Relaxed structures: I4/m Ga2Te5(121) on F-43m InP(100)

2 cells of Ga2Te5(121) on 8 of InP(100), with [11-3] along [001]; the film is strained by +0.6% and −0.7% in the plane and +0.2% along its normal. The learned potential PET-MAD placed the film on the substrate, for up to three pairs of terminations. DFT then relaxed up to 6 Å on each side of the interface, with the rest of the substrate held and the rest of the film rigid, and the same atoms of each slab alone.

The interface (28 Ga, 64 In, 64 P and 70 Te atoms), relaxed in r2SCAN+rVV10:
226
Lattice="-8.3241 -8.3241 0 4.162 -12.4861 0 0 0 57.6" pbc="T T F"
In -0.001 -16.643 6.885
In -4.163 -12.481 6.885
In 4.161 -12.481 6.885
In -0.001 -8.319 6.885
P -4.161 -18.423 7.093
P -4.161 -14.865 7.091
P 0.001 -14.261 7.093
P 0.001 -10.702 7.091
P -4.161 -10.099 7.093
P -4.161 -6.54 7.091
P 0.001 -5.937 7.093
P 0.001 -2.378 7.091
In -2.084 -14.568 8.647
In -6.247 -10.406 8.647
In -2.08 -10.406 8.646
In 2.078 -10.406 8.647
In -6.242 -6.244 8.646
In -2.084 -6.244 8.647
In 2.082 -6.244 8.646
In -2.08 -2.082 8.646
P -2.074 -16.65 10.134
P -6.236 -12.488 10.134
P -2.088 -12.488 10.134
P 2.088 -12.488 10.134
P -6.25 -8.325 10.134
P -2.074 -8.326 10.134
P 2.074 -8.325 10.134
P -2.088 -4.163 10.134
In -4.162 -16.648 11.597
In -4.162 -12.486 11.597
In 0 -12.486 11.597
In -4.162 -8.324 11.597
In 0 -8.324 11.597
In -4.162 -4.162 11.597
In 0 -4.162 11.597
In 0 0 11.597
P -4.162 -18.729 13.069
P -4.162 -14.567 13.069
P 0 -14.567 13.069
P -4.162 -10.405 13.069
P 0 -10.405 13.069
P -4.162 -6.243 13.069
P 0 -6.243 13.069
P 0 -2.081 13.069
In -2.081 -14.567 14.54
In -6.243 -10.405 14.54
In -2.081 -10.405 14.54
In 2.081 -10.405 14.54
In -6.243 -6.243 14.54
In -2.081 -6.243 14.54
In 2.081 -6.243 14.54
In -2.081 -2.081 14.54
P -2.081 -16.648 16.012
P -6.243 -12.486 16.012
P -2.081 -12.486 16.012
P 2.081 -12.486 16.012
P -6.243 -8.324 16.012
P -2.081 -8.324 16.012
P 2.081 -8.324 16.012
P -2.081 -4.162 16.012
In -4.162 -16.648 17.483
In -4.162 -12.486 17.483
In 0 -12.486 17.483
In -4.162 -8.324 17.483
In 0 -8.324 17.483
In -4.162 -4.162 17.483
In 0 -4.162 17.483
In 0 0 17.483
P -4.162 -18.729 18.955
P -4.162 -14.567 18.955
P 0 -14.567 18.955
P -4.162 -10.405 18.955
P 0 -10.405 18.955
P -4.162 -6.243 18.955
P 0 -6.243 18.955
P 0 -2.081 18.955
In -2.081 -14.567 20.426
In -6.243 -10.405 20.426
In -2.081 -10.405 20.426
In 2.081 -10.405 20.426
In -6.243 -6.243 20.426
In -2.081 -6.243 20.426
In 2.081 -6.243 20.426
In -2.081 -2.081 20.426
P -2.081 -16.648 21.898
P -6.243 -12.486 21.898
P -2.081 -12.486 21.898
P 2.081 -12.486 21.898
P -6.243 -8.324 21.898
P -2.081 -8.324 21.898
P 2.081 -8.324 21.898
P -2.081 -4.162 21.898
In -4.162 -16.648 23.369
In -4.162 -12.486 23.369
In 0 -12.486 23.369
In -4.162 -8.324 23.369
In 0 -8.324 23.369
In -4.162 -4.162 23.369
In 0 -4.162 23.369
In 0 0 23.369
P -4.108 -14.58 24.794
P 0.069 -14.564 24.84
P -4.225 -10.399 24.84
P -0.099 -10.417 24.809
P -4.196 -6.22 24.832
P -4.195 -18.736 24.862
P -0.047 -6.229 24.85
P -0.014 -2.098 24.907
In -6.207 -14.458 26.213
In -2.02 -14.325 26.236
In 1.974 -10.591 26.237
In -2.161 -10.466 26.339
In -6.275 -6.286 26.332
In -2.159 -6.228 26.343
In 2.076 -14.447 26.419
In -6.277 -10.549 26.437
P 1.875 -8.398 27.54
P -2.003 -16.525 27.623
P -5.523 -8.352 27.586
P -5.729 -12.569 27.85
P -1.943 -8.316 27.791
P -2.383 -12.459 27.909
P 2.269 -12.445 27.946
P -1.777 -4.166 27.915
In -4.283 -16.392 28.64
In -0.078 -12.506 28.824
Ga 0.075 -7.616 28.845
In 0.493 -5.014 28.955
Ga -1.206 -16.657 29.807
Te -5.967 -8.321 30.016
In -3.107 -8.458 30.054
Te -2.821 -4.863 30.105
Te -2.973 -18.289 30.924
Te -3.147 -11.293 30.903
Te 3.066 -13.106 31.038
Te -4.778 -15.557 31.195
Te -1.032 -14.396 31.16
Te 0.991 -10.761 31.277
Te -0.544 -8.236 31.39
Te 0.893 -3.889 31.601
Ga 1.444 -15.051 31.7
Ga -4.951 -13.019 31.813
Ga -2.582 -11.074 33.429
Ga -0.286 -0.801 33.528
Te -6.044 -9.464 33.682
Te 0.062 -11.677 33.79
Te 1.63 -7.45 34.15
Te -4.678 -5.277 34.126
Te -0.197 -5.015 34.188
Te -2.036 -2.685 34.277
Te -2.381 -15.344 34.431
Te -4.204 -12.905 34.41
Te -4.646 -19.239 34.735
Te -2.571 -8.77 34.719
Ga -6.214 -7.262 35.008
Ga -0.015 -9.275 35.063
Ga 2.464 -7.472 36.612
Ga -3.779 -5.391 36.612
Te -3.292 -16.331 36.925
Te -1.211 -5.926 36.925
Te -1.788 -12.15 37.286
Te 0.293 -1.744 37.286
Te 2.644 -11.794 37.408
Te -3.598 -9.713 37.408
Te 0.841 -9.339 37.55
Te -5.402 -7.258 37.55
Te 0.268 -15.571 37.911
Te -5.975 -13.49 37.911
Ga -3.406 -14.024 38.221
Ga -1.325 -3.619 38.221
Ga -0.956 -12.2 39.795
Ga -7.199 -10.119 39.795
Te 1.612 -12.735 40.108
Te -4.631 -10.654 40.108
Te -5.208 -16.877 40.469
Te -3.127 -6.472 40.469
Te -0.775 -16.522 40.591
Te 1.306 -6.117 40.591
Te -2.579 -14.066 40.733
Te -0.497 -3.661 40.733
Te -1.071 -9.894 41.094
Te -7.314 -7.813 41.094
Ga 1.498 -10.427 41.404
Ga -4.745 -8.346 41.404
Ga -4.376 -16.927 42.978
Ga -2.295 -6.522 42.978
Te -1.808 -17.462 43.291
Te 0.273 -7.057 43.291
Te -0.304 -13.281 43.652
Te -6.547 -11.2 43.652
Te -2.114 -10.845 43.774
Te -0.033 -0.44 43.774
Te 2.326 -10.47 43.916
Te -3.917 -8.389 43.916
Te -4.49 -14.621 44.277
Te -2.409 -4.216 44.277
Ga -1.921 -15.155 44.587
Ga 0.16 -4.75 44.587
Ga 0.528 -13.331 46.162
Ga -5.715 -11.25 46.162
Te -3.148 -11.74 46.493
Te -1.066 -1.334 46.493
Te -3.699 -17.941 46.879
Te -5.544 -15.629 46.915
Te -1.618 -7.536 46.879
Te -3.463 -5.224 46.915
Te -1.082 -15.179 47.08
Te 0.999 -4.774 47.08
Te 0.433 -11.015 47.521
Te -5.81 -8.934 47.521
Ga 3.077 -11.529 47.838
Ga -3.166 -9.448 47.838
Ga -3.023 -17.911 49.494
Ga -0.942 -7.506 49.494
Te 1.687 -8.002 49.65
Te -4.556 -5.921 49.65
Ga -0.669 -15.83 50.024
Te -0.3 -12.096 49.989
Te -6.543 -10.015 49.989
Ga 1.412 -5.425 50.024
Te 1.397 -14.356 50.17
Te -4.846 -12.275 50.17
Te 3.823 -11.563 50.307
Te -2.42 -9.482 50.307
Te -3.103 -15.616 50.735
Te -1.022 -5.211 50.735

The strained slab of I4/m Ga2Te5(121) alone (28 Ga and 70 Te atoms), relaxed in r2SCAN+rVV10:
98
Lattice="-8.3241 -8.3241 0 4.162 -12.4861 0 0 0 33.6" pbc="T T F"
Te -4.742 -15.287 6.664
Te -2.661 -4.881 6.664
Te 2.945 -13.121 7.092
Te -3.299 -11.041 7.093
Te -2.951 -18.669 7.248
Te -0.87 -8.264 7.248
Ga -0.928 -17.143 7.361
Te 0.815 -10.532 7.441
Te -5.428 -8.45 7.441
Ga 1.153 -6.739 7.361
Te -1.194 -14.574 7.751
Te 0.887 -4.169 7.751
Ga 1.431 -15.077 7.912
Ga -4.812 -12.997 7.912
Ga -2.57 -11.079 9.569
Ga -0.489 -0.674 9.569
Te 0.072 -11.565 9.912
Te -6.171 -9.484 9.912
Te 1.584 -7.424 10.329
Te -4.66 -5.343 10.329
Te -2.29 -15.306 10.463
Te -4.125 -12.989 10.525
Te -0.207 -4.9 10.465
Te -2.044 -2.584 10.524
Te -4.691 -19.183 10.912
Te -2.61 -8.778 10.912
Ga -0.054 -9.244 11.264
Ga -6.297 -7.163 11.264
Ga 2.454 -7.454 12.814
Ga -3.789 -5.373 12.814
Te -3.302 -16.313 13.127
Te -1.221 -5.907 13.127
Te -1.798 -12.131 13.488
Te 0.283 -1.726 13.488
Te 2.635 -11.776 13.61
Te -3.608 -9.695 13.61
Te 0.831 -9.32 13.752
Te -5.412 -7.239 13.752
Te 0.258 -15.553 14.113
Te -5.985 -13.472 14.113
Ga -3.416 -14.005 14.423
Ga -1.335 -3.6 14.423
Ga -0.966 -12.181 15.998
Ga -7.209 -10.1 15.998
Te 1.602 -12.716 16.31
Te -4.641 -10.635 16.31
Te -5.218 -16.859 16.671
Te -3.137 -6.454 16.671
Te -0.785 -16.504 16.793
Te 1.296 -6.098 16.793
Te -2.588 -14.048 16.935
Te -0.507 -3.643 16.935
Te -1.081 -9.875 17.296
Te -7.324 -7.794 17.296
Ga 1.488 -10.409 17.606
Ga -4.755 -8.328 17.606
Ga -4.386 -16.909 19.18
Ga -2.305 -6.504 19.18
Te -1.818 -17.444 19.493
Te 0.263 -7.039 19.493
Te -0.314 -13.262 19.854
Te -6.557 -11.181 19.854
Te -2.124 -10.826 19.976
Te -0.043 -0.421 19.976
Te 2.316 -10.451 20.118
Te -3.927 -8.37 20.118
Te -4.5 -14.603 20.479
Te -2.419 -4.198 20.479
Ga -1.931 -15.136 20.789
Ga 0.15 -4.731 20.789
Ga 0.518 -13.312 22.364
Ga -5.725 -11.232 22.364
Te -3.158 -11.721 22.695
Te -1.077 -1.316 22.695
Te -3.709 -17.922 23.081
Te -5.554 -15.61 23.117
Te -1.628 -7.517 23.081
Te -3.473 -5.205 23.117
Te -1.092 -15.16 23.282
Te 0.989 -4.755 23.282
Te 0.423 -10.997 23.723
Te -5.82 -8.916 23.723
Ga 3.067 -11.511 24.04
Ga -3.176 -9.43 24.04
Ga -3.033 -17.893 25.696
Ga -0.952 -7.487 25.696
Te 1.677 -7.983 25.852
Te -4.566 -5.902 25.852
Ga -0.679 -15.812 26.226
Te -0.31 -12.077 26.191
Te -6.553 -9.996 26.191
Ga 1.402 -5.406 26.226
Te 1.387 -14.338 26.372
Te -4.856 -12.257 26.372
Te 3.813 -11.545 26.51
Te -2.43 -9.464 26.51
Te -3.113 -15.597 26.937
Te -1.032 -5.192 26.937

The interface (28 Ga, 64 In, 64 P and 70 Te atoms), relaxed in r2SCAN+rVV10:
226
Lattice="-8.3241 -8.3241 0 4.162 -12.4861 0 0 0 60.48" pbc="T T F"
P -4.158 -14.622 7.532
P 0.004 -10.46 7.532
P -4.158 -6.298 7.532
P 0.004 -2.136 7.532
In -5.768 -14.561 9.354
In -2.56 -14.557 9.365
In -6.722 -10.395 9.365
In -1.606 -10.399 9.354
In 1.603 -10.395 9.365
In -5.768 -6.237 9.354
In -2.56 -6.233 9.365
In -1.606 -2.075 9.354
P -2.081 -16.643 10.762
P -6.243 -12.481 10.762
P -2.086 -12.478 10.766
P 2.081 -12.481 10.762
P -6.248 -8.316 10.766
P -2.081 -8.319 10.762
P 2.076 -8.316 10.766
P -2.086 -4.154 10.766
In -4.165 -20.785 12.261
In -4.164 -16.673 12.257
In -0.003 -16.623 12.261
In -4.165 -12.461 12.261
In -0.002 -12.511 12.257
In -4.164 -8.349 12.257
In -0.003 -8.299 12.261
In -0.002 -4.187 12.257
P -4.162 -18.729 13.725
P -4.162 -14.567 13.725
P 0 -14.567 13.725
P -4.162 -10.405 13.725
P 0 -10.405 13.725
P -4.162 -6.243 13.725
P 0 -6.243 13.725
P 0 -2.081 13.725
In -2.081 -14.567 15.197
In -6.243 -10.405 15.197
In -2.081 -10.405 15.197
In 2.081 -10.405 15.197
In -6.243 -6.243 15.197
In -2.081 -6.243 15.197
In 2.081 -6.243 15.197
In -2.081 -2.081 15.197
P -2.081 -16.648 16.668
P -6.243 -12.486 16.668
P -2.081 -12.486 16.668
P 2.081 -12.486 16.668
P -6.243 -8.324 16.668
P -2.081 -8.324 16.668
P 2.081 -8.324 16.668
P -2.081 -4.162 16.668
In -4.162 -16.648 18.14
In -4.162 -12.486 18.14
In 0 -12.486 18.14
In -4.162 -8.324 18.14
In 0 -8.324 18.14
In -4.162 -4.162 18.14
In 0 -4.162 18.14
In 0 0 18.14
P -4.162 -18.729 19.611
P -4.162 -14.567 19.611
P 0 -14.567 19.611
P -4.162 -10.405 19.611
P 0 -10.405 19.611
P -4.162 -6.243 19.611
P 0 -6.243 19.611
P 0 -2.081 19.611
In -2.081 -14.567 21.083
In -6.243 -10.405 21.083
In -2.081 -10.405 21.083
In 2.081 -10.405 21.083
In -6.243 -6.243 21.083
In -2.081 -6.243 21.083
In 2.081 -6.243 21.083
In -2.081 -2.081 21.083
P -2.081 -16.648 22.554
P -6.243 -12.486 22.554
P -2.081 -12.486 22.554
P 2.081 -12.486 22.554
P -6.243 -8.324 22.554
P -2.081 -8.324 22.554
P 2.081 -8.324 22.554
P -2.081 -4.162 22.554
In -4.162 -16.648 24.026
In -4.162 -12.486 24.026
In 0 -12.486 24.026
In -4.162 -8.324 24.026
In 0 -8.324 24.026
In -4.162 -4.162 24.026
In 0 -4.162 24.026
In 0 0 24.026
P -4.162 -18.729 25.497
P -4.162 -14.567 25.497
P 0 -14.567 25.497
P -4.162 -10.405 25.497
P 0 -10.405 25.497
P -4.162 -6.243 25.497
P 0 -6.243 25.497
P 0 -2.081 25.497
In -6.247 -14.491 26.912
In 2.098 -10.449 26.935
In -2.065 -14.544 26.963
In -6.253 -10.404 27.01
In -2.108 -10.348 26.968
In -6.217 -6.29 26.975
In -2.103 -6.25 27.007
In -2.079 -2.085 27.004
P 1.968 -8.281 28.254
P -2.08 -16.675 28.424
P -2.117 -12.452 28.371
P -6.258 -12.508 28.487
P 2.102 -12.485 28.467
P -2.2 -4.166 28.529
P -6.203 -8.323 28.573
P -2.094 -8.297 28.55
In -4.292 -16.846 29.627
In -0.049 -11.779 29.775
In -0.058 -4.577 29.841
In -4.139 -12.762 29.933
In 0.079 -8.934 29.873
In -4.159 -20.563 29.987
In -4.145 -8.788 30.038
In -0.156 -16.435 30.071
P -0.117 -14.005 31.086
P 0.215 -6.693 31.306
P -3.365 -10.776 31.37
P 3.403 -10.245 31.379
Te 0.1 -2.271 31.585
Ga -4.112 -14.768 31.677
Te -3.069 -17.212 32.438
Ga 1.727 -14.755 32.352
Te -3.363 -4.714 32.69
Te -1.708 -14.031 33.045
Te -1.636 -7.211 33.03
Te 1.93 -6.081 33.024
Te -5.969 -7.594 33.072
Te -0.033 -9.711 33.225
Te -4.214 -10.763 33.702
Te 2.034 -12.786 34
Ga -7.87 -9.105 33.993
Ga -1.76 -11.51 34.115
Ga 0.82 -9.749 35.748
Ga -5.349 -7.679 35.654
Te 3.356 -10.185 35.922
Te -2.847 -8.175 36.028
Te -3.563 -14.359 36.281
Te -1.398 -3.93 36.27
Te 0.955 -13.964 36.537
Te -5.439 -12.055 36.495
Te -7.136 -9.484 36.483
Te -0.901 -11.585 36.633
Te -1.43 -17.813 36.859
Te 0.627 -7.384 36.914
Ga -5.135 -16.3 37.21
Ga -3.012 -5.844 37.186
Ga -2.679 -14.412 38.789
Ga -0.598 -4.007 38.789
Te -0.11 -14.946 39.101
Te -6.354 -12.865 39.101
Te 1.394 -10.765 39.462
Te -4.849 -8.684 39.462
Te -2.498 -18.734 39.584
Te -0.417 -8.329 39.584
Te -4.301 -16.278 39.726
Te -2.22 -5.873 39.726
Te -2.793 -12.106 40.087
Te -0.712 -1.7 40.087
Ga -0.224 -12.639 40.397
Ga -6.467 -10.558 40.397
Ga 2.225 -10.815 41.972
Ga -4.018 -8.734 41.972
Te -3.53 -19.674 42.284
Te -1.449 -9.269 42.284
Te -2.026 -15.493 42.645
Te 0.055 -5.088 42.645
Te -3.837 -13.056 42.767
Te -1.756 -2.651 42.767
Te 0.603 -12.682 42.909
Te -5.64 -10.601 42.909
Te 2.111 -8.509 43.27
Te -4.132 -6.428 43.27
Ga -3.644 -17.367 43.58
Ga -1.563 -6.962 43.58
Ga -1.194 -15.543 45.155
Ga 0.887 -5.138 45.155
Te -4.869 -13.997 45.467
Te -2.788 -3.592 45.467
Te 2.878 -11.896 45.828
Te -3.365 -9.815 45.828
Te 1.067 -9.46 45.951
Te -5.176 -7.379 45.951
Te -2.817 -17.41 46.092
Te -0.736 -7.004 46.092
Te -1.309 -13.237 46.453
Te 0.772 -2.832 46.453
Ga 1.26 -13.77 46.763
Ga -4.983 -11.689 46.763
Ga 3.71 -11.946 48.338
Ga -2.533 -9.865 48.338
Te 0.034 -10.355 48.669
Te -6.209 -8.274 48.669
Te -0.517 -16.556 49.055
Te -2.362 -14.244 49.091
Te 1.564 -6.151 49.055
Te -0.281 -3.839 49.091
Te 2.1 -13.794 49.256
Te -4.143 -11.713 49.256
Te -4.71 -17.955 49.697
Te -2.629 -7.55 49.697
Ga -2.065 -18.469 50.014
Ga 0.016 -8.063 50.014
Ga -6.085 -14.445 51.67
Ga -4.004 -4.04 51.67
Te -3.455 -14.941 51.827
Te -1.374 -4.536 51.827
Ga -3.731 -12.364 52.2
Te 2.882 -10.711 52.165
Te -3.361 -8.63 52.165
Ga -1.65 -1.959 52.2
Te -1.664 -10.89 52.346
Te -7.907 -8.81 52.346
Te 0.761 -8.098 52.484
Te -5.482 -6.017 52.484
Te 0.078 -14.231 52.911
Te -6.165 -12.15 52.911
